Relaxed surfaces of MnO2 (C2/m)

Miller indices refer to the conventional cell with roughly a = 13.6 Å, b = 2.9 Å, c = 4.5 Å, beta = 90.5°. A slab's termination, or an adsorbate's site, needn't be the most stable one. Unless it was free, the lattice is the bulk crystal's, which may come from another functional.

A (20-1) slab with H2O added as an adsorbate (2 H, 12 Mn and 25 O atoms, net moment 10 μB), relaxed in r2SCAN+U with the first 12 atoms held:
39
Lattice="5.739 0 0 1.4348 8.3092 0 0 0 21.5293" pbc="T T F"
O 2.862 5.444 5.782
O 5.733 5.438 5.823
O 1.429 7.484 6.914
O 4.299 7.501 6.95
Mn 1.394 5.561 6.96
Mn 4.333 5.583 6.97
O 1.395 3.699 7.293
O 4.331 3.702 7.296
Mn 2.862 2.555 7.711
O 1.388 1.345 7.767
O 4.341 1.341 7.764
Mn 5.735 2.581 7.849
Mn 2.869 7.77 8.139
Mn 5.725 7.8 8.136
O 2.865 5.91 8.224
O 5.729 5.907 8.224
O 1.421 7.991 9.342
O 4.306 7.997 9.386
O 5.736 2.782 9.639
O 2.867 2.758 9.714
O 1.437 4.805 10.734
O 4.293 4.812 10.741
Mn 1.458 2.967 10.889
Mn 4.275 2.984 10.89
Mn 1.434 8.177 11.106
O 1.41 1.069 11.244
O 4.323 1.071 11.293
Mn 4.303 8.174 11.263
O 2.835 7.014 11.435
O 5.776 7.02 11.449
Mn 2.846 5.202 11.993
Mn 5.745 5.184 11.984
O 2.864 3.269 12.121
O 5.73 3.273 12.087
O 1.426 5.443 13.104
O 4.298 5.545 13.109
O 4.215 8.086 13.255
H 4.281 7.055 13.392
H 3.53 0.197 13.691

A (20-1) slab with H2O added as an adsorbate (2 H, 12 Mn and 25 O atoms, net moment 10 μB), relaxed in r2SCAN+U with the first 12 atoms held:
39
Lattice="5.739 0 0 1.4348 8.3092 0 0 0 21.5293" pbc="T T F"
O 2.862 5.444 5.782
O 5.733 5.438 5.823
O 1.429 7.484 6.914
O 4.299 7.501 6.95
Mn 1.394 5.561 6.96
Mn 4.333 5.583 6.97
O 1.395 3.699 7.293
O 4.331 3.702 7.296
Mn 2.862 2.555 7.711
O 1.388 1.345 7.767
O 4.341 1.341 7.764
Mn 5.735 2.581 7.849
Mn 2.84 7.76 8.143
Mn 5.753 7.79 8.143
O 2.86 5.907 8.223
O 5.735 5.907 8.227
O 1.425 7.944 9.415
O 4.299 7.941 9.361
O 5.733 2.961 9.604
O 2.863 2.978 9.668
Mn 1.458 3.144 10.845
Mn 4.267 3.144 10.845
O 1.428 4.983 10.788
O 4.295 4.983 10.789
O 1.462 1.213 11.088
O 4.269 1.212 11.073
Mn 4.303 8.291 11.104
Mn 5.727 0.035 11.253
O 5.709 7.198 11.643
O 2.884 7.222 11.684
O 5.732 3.348 12.075
O 2.858 3.384 12.091
Mn 2.859 5.327 12.072
Mn 5.728 5.309 12.073
H 5.753 1.656 13.137
O 5.644 0.681 13.184
O 1.425 5.536 13.179
O 4.295 5.483 13.19
H 0.613 0.312 13.729

A (20-1) slab with H2O added as an adsorbate (2 H, 12 Mn and 25 O atoms, net moment 10 μB), relaxed in r2SCAN+U with the first 12 atoms held:
39
Lattice="5.739 0 0 1.4348 8.3092 0 0 0 21.5293" pbc="T T F"
O 2.862 5.444 5.782
O 5.733 5.438 5.823
O 1.429 7.484 6.914
O 4.299 7.501 6.95
Mn 1.394 5.561 6.96
Mn 4.333 5.583 6.97
O 1.395 3.699 7.293
O 4.331 3.702 7.296
Mn 2.862 2.555 7.711
O 1.388 1.345 7.767
O 4.341 1.341 7.764
Mn 5.735 2.581 7.849
O 2.859 5.9 8.219
O 5.738 5.895 8.219
Mn 2.831 7.764 8.152
Mn 5.767 7.797 8.15
O 4.302 7.989 9.349
O 1.426 7.972 9.38
O 5.732 2.843 9.629
O 2.864 2.824 9.703
O 4.295 4.871 10.741
O 1.434 4.87 10.768
Mn 1.457 3.032 10.884
Mn 4.271 2.993 10.876
Mn 4.302 8.219 11.113
O 4.265 1.128 11.201
O 1.459 1.127 11.265
Mn 1.429 8.241 11.378
O 2.912 7.061 11.494
O 5.692 7.06 11.502
Mn 2.912 5.244 11.985
Mn 5.686 5.223 11.979
O 2.869 3.321 12.109
O 5.728 3.305 12.076
O 4.3 5.436 13.122
O 5.666 0.021 13.201
O 1.43 5.508 13.2
H 0.53 0.708 13.513
H 1.425 6.423 13.554

A (20-1) slab with NH3 added as an adsorbate (3 H, 12 Mn, 1 N and 24 O atoms, net moment 10 μB), relaxed in r2SCAN+U with the first 12 atoms held:
40
Lattice="5.739 0 0 1.4348 8.3092 0 0 0 21.5293" pbc="T T F"
O 2.862 5.444 5.782
O 5.733 5.438 5.823
O 1.429 7.484 6.914
O 4.299 7.501 6.95
Mn 1.394 5.561 6.96
Mn 4.333 5.583 6.97
O 1.395 3.699 7.293
O 4.331 3.702 7.296
Mn 2.862 2.555 7.711
O 1.388 1.345 7.767
O 4.341 1.341 7.764
Mn 5.735 2.581 7.849
Mn 5.711 7.798 8.148
O 2.867 5.899 8.219
O 5.727 5.895 8.217
Mn 2.882 7.764 8.151
O 1.423 7.966 9.354
O 4.304 7.982 9.369
O 5.74 2.855 9.635
O 2.862 2.842 9.711
O 1.437 4.892 10.757
O 4.29 4.896 10.78
Mn 1.456 3.015 10.885
Mn 4.275 3.055 10.888
Mn 1.426 8.233 11.112
O 1.398 1.146 11.252
O 4.338 1.147 11.252
Mn 4.308 8.265 11.394
O 5.79 7.092 11.55
O 2.814 7.095 11.562
Mn 5.775 5.244 11.997
Mn 2.817 5.264 12.006
O 2.859 3.328 12.118
O 5.735 3.34 12.086
O 1.426 5.445 13.145
O 4.298 5.552 13.209
N 2.876 0.013 13.328
H 4.305 6.516 13.497
H 2.071 0.567 13.616
H 3.688 0.557 13.614

A (20-1) slab with NH3 added as an adsorbate (3 H, 12 Mn, 1 N and 24 O atoms, net moment 8 μB), relaxed in r2SCAN+U with the first 12 atoms held:
40
Lattice="5.739 0 0 1.4348 8.3092 0 0 0 21.5293" pbc="T T F"
O 2.862 5.444 5.782
O 5.733 5.438 5.823
O 1.429 7.484 6.914
O 4.299 7.501 6.95
Mn 1.394 5.561 6.96
Mn 4.333 5.583 6.97
O 1.395 3.699 7.293
O 4.331 3.702 7.296
Mn 2.862 2.555 7.711
O 1.388 1.345 7.767
O 4.341 1.341 7.764
Mn 5.735 2.581 7.849
O 2.863 5.88 8.227
O 5.731 5.878 8.224
Mn 2.855 7.749 8.17
Mn 5.739 7.783 8.168
O 1.422 7.95 9.357
O 4.304 7.966 9.353
O 5.735 2.947 9.664
O 2.864 2.953 9.742
O 1.439 5.046 10.822
O 4.294 5.061 10.838
Mn 1.453 3.096 10.902
Mn 4.278 3.101 10.902
Mn 2.867 0.04 11.315
Mn 5.732 0.043 11.322
O 1.428 1.293 11.32
O 4.295 1.299 11.326
O 2.867 7.191 11.837
O 5.74 7.192 11.844
Mn 5.735 5.348 12.01
Mn 2.854 5.364 12.01
O 2.863 3.453 12.146
O 5.728 3.456 12.131
O 1.432 5.448 13.341
O 4.294 5.49 13.334
H 1.517 4.607 13.816
H 4.549 3.66 14.018
N 4.2 4.548 14.385
H 4.856 4.89 15.084

A (20-1) slab with NH3 added as an adsorbate (3 H, 12 Mn, 1 N and 24 O atoms, net moment 10 μB), relaxed in r2SCAN+U with the first 12 atoms held:
40
Lattice="5.739 0 0 1.4348 8.3092 0 0 0 21.5293" pbc="T T F"
O 2.862 5.444 5.782
O 5.733 5.438 5.823
O 1.429 7.484 6.914
O 4.299 7.501 6.95
Mn 1.394 5.561 6.96
Mn 4.333 5.583 6.97
O 1.395 3.699 7.293
O 4.331 3.702 7.296
Mn 2.862 2.555 7.711
O 1.388 1.345 7.767
O 4.341 1.341 7.764
Mn 5.735 2.581 7.849
Mn 2.837 7.764 8.142
Mn 5.761 7.794 8.139
O 2.86 5.907 8.223
O 5.737 5.903 8.224
O 4.303 7.982 9.343
O 1.424 7.969 9.393
O 5.732 2.853 9.628
O 2.866 2.836 9.703
O 1.434 4.882 10.775
O 4.295 4.88 10.77
Mn 1.457 3.049 10.878
Mn 4.272 3.044 10.878
Mn 4.3 8.223 11.101
O 1.455 1.131 11.234
O 4.272 1.131 11.235
Mn 1.427 8.241 11.295
O 2.899 7.093 11.55
O 5.697 7.089 11.551
Mn 2.87 5.246 12.049
Mn 5.726 5.224 12.043
O 2.862 3.313 12.119
O 5.735 3.297 12.088
O 4.299 5.445 13.168
O 1.428 5.521 13.163
N 5.732 0.064 13.315
H 0.818 0.55 13.646
H 4.91 0.556 13.645
H 1.424 7.383 13.611

A (20-1) slab with NH3 added as an adsorbate (3 H, 12 Mn, 1 N and 24 O atoms, net moment 10 μB), relaxed in r2SCAN+U with the first 12 atoms held:
40
Lattice="5.739 0 0 1.4348 8.3092 0 0 0 21.5293" pbc="T T F"
O 2.862 5.444 5.782
O 5.733 5.438 5.823
O 1.429 7.484 6.914
O 4.299 7.501 6.95
Mn 1.394 5.561 6.96
Mn 4.333 5.583 6.97
O 1.395 3.699 7.293
O 4.331 3.702 7.296
Mn 2.862 2.555 7.711
O 1.388 1.345 7.767
O 4.341 1.341 7.764
Mn 5.735 2.581 7.849
Mn 2.874 7.764 8.142
Mn 5.723 7.794 8.141
O 2.867 5.908 8.223
O 5.732 5.903 8.225
O 1.425 7.958 9.351
O 4.304 7.983 9.392
O 5.735 2.863 9.626
O 2.864 2.844 9.702
O 1.437 4.885 10.773
O 4.292 4.889 10.777
Mn 1.456 3.048 10.877
Mn 4.275 3.056 10.875
Mn 1.429 8.223 11.106
O 1.402 1.135 11.229
O 4.329 1.136 11.227
Mn 4.303 8.248 11.287
O 2.83 7.097 11.56
O 5.77 7.096 11.557
Mn 5.74 5.229 12.045
O 2.868 3.304 12.119
O 5.732 3.313 12.086
Mn 2.857 5.248 12.055
O 1.429 5.446 13.172
O 4.3 5.523 13.166
N 2.868 0.089 13.312
H 2.044 0.578 13.639
H 3.691 0.583 13.638
H 4.306 7.413 13.62

A (20-1) slab (12 Mn and 24 O atoms, net moment 8 μB), relaxed in r2SCAN+U with the first 12 atoms held:
36
Lattice="5.739 0 0 1.4348 8.3092 0 0 0 21.5293" pbc="T T F"
O 2.862 5.444 5.782
O 5.733 5.438 5.823
O 1.429 7.484 6.914
O 4.299 7.501 6.95
Mn 1.394 5.561 6.96
Mn 4.333 5.583 6.97
O 1.395 3.699 7.293
O 4.331 3.702 7.296
Mn 2.862 2.555 7.711
O 1.388 1.345 7.767
O 4.341 1.341 7.764
Mn 5.735 2.581 7.849
Mn 5.765 7.791 8.148
O 2.859 5.896 8.219
O 5.738 5.89 8.218
Mn 2.832 7.759 8.151
O 1.423 7.95 9.334
O 4.305 7.97 9.392
O 5.736 2.896 9.633
O 2.86 2.902 9.706
O 1.432 4.973 10.802
O 4.295 4.961 10.801
Mn 1.457 3.073 10.885
Mn 4.269 3.1 10.883
Mn 4.304 8.287 11.168
Mn 5.729 0.002 11.346
O 1.466 1.215 11.277
O 4.261 1.212 11.276
O 2.908 7.167 11.724
O 5.685 7.16 11.727
Mn 5.76 5.283 12.047
O 2.859 3.385 12.118
O 5.737 3.368 12.083
Mn 2.836 5.308 12.055
O 4.297 5.379 13.247
O 1.427 5.491 13.18
